Relaxed crystal structures

Mg2VWO6 (P1), relaxed in r2SCAN+U:
{"group": "P1", "cell": {"a": 5.094, "b": 5.126, "c": 5.463, "alpha": 62.51, "beta": 62.38, "gamma": 60.82}, "sites": [["Mg", "1a", 0, 0, 0], ["Mg", "1a", 0.4942, 0.5107, 0.5013], ["V", "1a", 0.7064, 0.7073, 0.8776], ["W", "1a", 0.205, 0.2076, 0.3819], ["O", "1a", 0.0894, 0.8222, 0.6691], ["O", "1a", 0.3187, 0.5929, 0.1675], ["O", "1a", 0.4147, 0.1024, 0.6558], ["O", "1a", 0.5873, 0.9261, 0.171], ["O", "1a", 0.816, 0.4286, 0.6691], ["O", "1a", 0.9432, 0.3134, 0.1715]]}

Sr2VMoO6 (I4/m), relaxed in r2SCAN+U:
{"group": "I4/m", "cell": {"a": 5.573, "c": 7.856}, "sites": [["Sr", "4d", 0, 0.5, 0.25], ["V", "2a", 0, 0, 0], ["Mo", "2b", 0, 0, 0.5], ["O", "4e", 0, 0, 0.257], ["O", "8h", 0.2737, 0.2214, 0]]}

La2TiVO6 (R-3), relaxed in r2SCAN+U:
{"group": "R-3", "cell": {"a": 5.641, "c": 13.442}, "sites": [["La", "6c", 0, 0, 0.25], ["Ti", "3a", 0, 0, 0], ["V", "3b", 0, 0, 0.5], ["O", "18f", 0.5807, 1.0126, 0.2511]]}

SrLaV2O6 (P1), relaxed in r2SCAN+U:
{"group": "P1", "cell": {"a": 5.482, "b": 5.483, "c": 5.489, "alpha": 119.79, "beta": 90.03, "gamma": 119.8}, "sites": [["Sr", "1a", 0, 0, 0], ["La", "1a", 0.4967, 0.9951, 0.496], ["V", "1a", 0.2501, 0.4993, 0.7488], ["V", "1a", 0.7487, 0.4985, 0.2495], ["O", "1a", 0.0051, 0.496, 0.4712], ["O", "1a", 0.0437, 0.0004, 0.471], ["O", "1a", 0.4655, 0.9973, 0.0366], ["O", "1a", 0.4974, 0.5087, 0.0298], ["O", "1a", 0.5437, 0.566, 0.5444], ["O", "1a", 0.9421, 0.4245, 0.9401]]}

CaYV2O6 (P1), relaxed in r2SCAN+U:
{"group": "P1", "cell": {"a": 5.33, "b": 5.38, "c": 5.397, "alpha": 119.84, "beta": 90.16, "gamma": 119.54}, "sites": [["Ca", "1a", 0, 0, 0], ["Y", "1a", 0.4689, 0.9657, 0.4657], ["V", "1a", 0.2405, 0.4894, 0.7359], ["V", "1a", 0.7373, 0.4888, 0.2385], ["O", "1a", 0.0388, 0.4985, 0.4278], ["O", "1a", 0.0502, 0.9913, 0.436], ["O", "1a", 0.4436, 0.9896, 0.0519], ["O", "1a", 0.4521, 0.499, 0.0513], ["O", "1a", 0.5791, 0.586, 0.5755], ["O", "1a", 0.8827, 0.3824, 0.879]]}

MgScV2O6 (P1), relaxed in r2SCAN+U:
{"group": "P1", "cell": {"a": 5.09, "b": 5.112, "c": 5.414, "alpha": 62.17, "beta": 62.29, "gamma": 60.67}, "sites": [["Mg", "1a", 0, 0, 0], ["Sc", "1a", 0.5104, 0.496, 0.4873], ["V", "1a", 0.2964, 0.2934, 0.1193], ["V", "1a", 0.7955, 0.7906, 0.6247], ["O", "1a", 0.0581, 0.6861, 0.8207], ["O", "1a", 0.1775, 0.5738, 0.3283], ["O", "1a", 0.4215, 0.0719, 0.8265], ["O", "1a", 0.5869, 0.9085, 0.3401], ["O", "1a", 0.6766, 0.4183, 0.8294], ["O", "1a", 0.9206, 0.1741, 0.3273]]}

MgScV2O6 (P1), relaxed in r2SCAN+U:
{"group": "P1", "cell": {"a": 5.045, "b": 5.1, "c": 5.477, "alpha": 117.21, "beta": 90.64, "gamma": 119.2}, "sites": [["Mg", "1a", 0, 0, 0], ["Sc", "1a", 0.7057, 0.4228, 0.1446], ["V", "1a", 0.1936, 0.413, 0.6185], ["V", "1a", 0.5151, 0.0122, 0.5256], ["O", "1a", 0.119, 0.5165, 0.3306], ["O", "1a", 0.3074, 0.2205, 0.81], ["O", "1a", 0.4045, 0.2105, 0.3386], ["O", "1a", 0.583, 0.8887, 0.8074], ["O", "1a", 0.7992, 0.919, 0.3266], ["O", "1a", 0.9389, 0.5126, 0.8177]]}

LuMgV2O6 (P1), relaxed in r2SCAN+U:
{"group": "P1", "cell": {"a": 5.192, "b": 5.203, "c": 5.416, "alpha": 61.62, "beta": 61.85, "gamma": 60.58}, "sites": [["Mg", "1a", 0, 0, 0], ["Lu", "1a", 0.5155, 0.503, 0.4651], ["V", "1a", 0.2941, 0.2907, 0.1214], ["V", "1a", 0.7928, 0.7848, 0.6304], ["O", "1a", 0.0489, 0.6812, 0.8312], ["O", "1a", 0.1514, 0.5691, 0.335], ["O", "1a", 0.4238, 0.0632, 0.8374], ["O", "1a", 0.5816, 0.9289, 0.3465], ["O", "1a", 0.6694, 0.4205, 0.8409], ["O", "1a", 0.9406, 0.152, 0.3314]]}

MgV3O6 (P1), relaxed in r2SCAN+U:
{"group": "P1", "cell": {"a": 4.984, "b": 5.032, "c": 5.45, "alpha": 62.05, "beta": 62.13, "gamma": 60.56}, "sites": [["Mg", "1a", 0, 0, 0], ["V", "1a", 0.4898, 0.4957, 0.5143], ["V", "1a", 0.2959, 0.2909, 0.122], ["V", "1a", 0.8073, 0.7938, 0.6153], ["O", "1a", 0.0661, 0.6879, 0.8216], ["O", "1a", 0.2084, 0.5705, 0.323], ["O", "1a", 0.4191, 0.0846, 0.816], ["O", "1a", 0.5851, 0.8891, 0.3395], ["O", "1a", 0.6876, 0.4101, 0.8157], ["O", "1a", 0.9012, 0.1881, 0.3283]]}

LuMgV2O6 (P1), relaxed in HSE06:
{"group": "P1", "cell": {"a": 5.189, "b": 5.201, "c": 5.4, "alpha": 61.62, "beta": 61.87, "gamma": 60.64}, "sites": [["Mg", "1a", 0, 0, 0], ["Lu", "1a", 0.5179, 0.5022, 0.4611], ["V", "1a", 0.2945, 0.2892, 0.1213], ["V", "1a", 0.7933, 0.7842, 0.6306], ["O", "1a", 0.0454, 0.6794, 0.8297], ["O", "1a", 0.1491, 0.5686, 0.3356], ["O", "1a", 0.4275, 0.0604, 0.8364], ["O", "1a", 0.5836, 0.9276, 0.3471], ["O", "1a", 0.6684, 0.4232, 0.84], ["O", "1a", 0.9423, 0.1474, 0.3325]]}

LuMgV2O6 (P21), relaxed in r2SCAN+U:
{"group": "P2_1", "cell": {"a": 5.15, "b": 5.348, "c": 7.471, "beta": 89.16}, "sites": [["Lu", "2a", 0.727, 0.068, -0.0035], ["Mg", "2a", 0.7425, 0.9595, 0.5033], ["V", "2a", 0.2426, 0.0016, 0.7365], ["V", "2a", 0.2418, 0.0038, 0.2576], ["O", "2a", 0.8639, 0.4635, 0.0076], ["O", "2a", 0.6329, 0.5752, 0.4903], ["O", "2a", 0.4462, 0.2995, 0.8151], ["O", "2a", 0.4492, 0.3005, 0.1926], ["O", "2a", 0.0763, 0.682, 0.6896], ["O", "2a", 0.0783, 0.6737, 0.3065]]}

LuMgV2O6 (Pc), relaxed in r2SCAN+U:
{"group": "Pn", "cell": {"a": 5.124, "b": 5.36, "c": 7.454, "beta": 90.25}, "sites": [["Lu", "2a", 0.98, 0.8204, 0.25], ["Mg", "2a", 0.0136, 0.6946, 0.744], ["V", "2a", 0.4992, 0.7391, -0.0014], ["V", "2a", 0.4981, 0.7459, 0.4984], ["O", "2a", 0.1287, 0.2086, 0.2505], ["O", "2a", 0.8828, 0.3084, 0.7501], ["O", "2a", 0.6714, 0.0455, 0.0601], ["O", "2a", 0.6812, 0.0604, 0.435], ["O", "2a", 0.3174, 0.4551, 0.9412], ["O", "2a", 0.302, 0.4538, 0.5687]]}
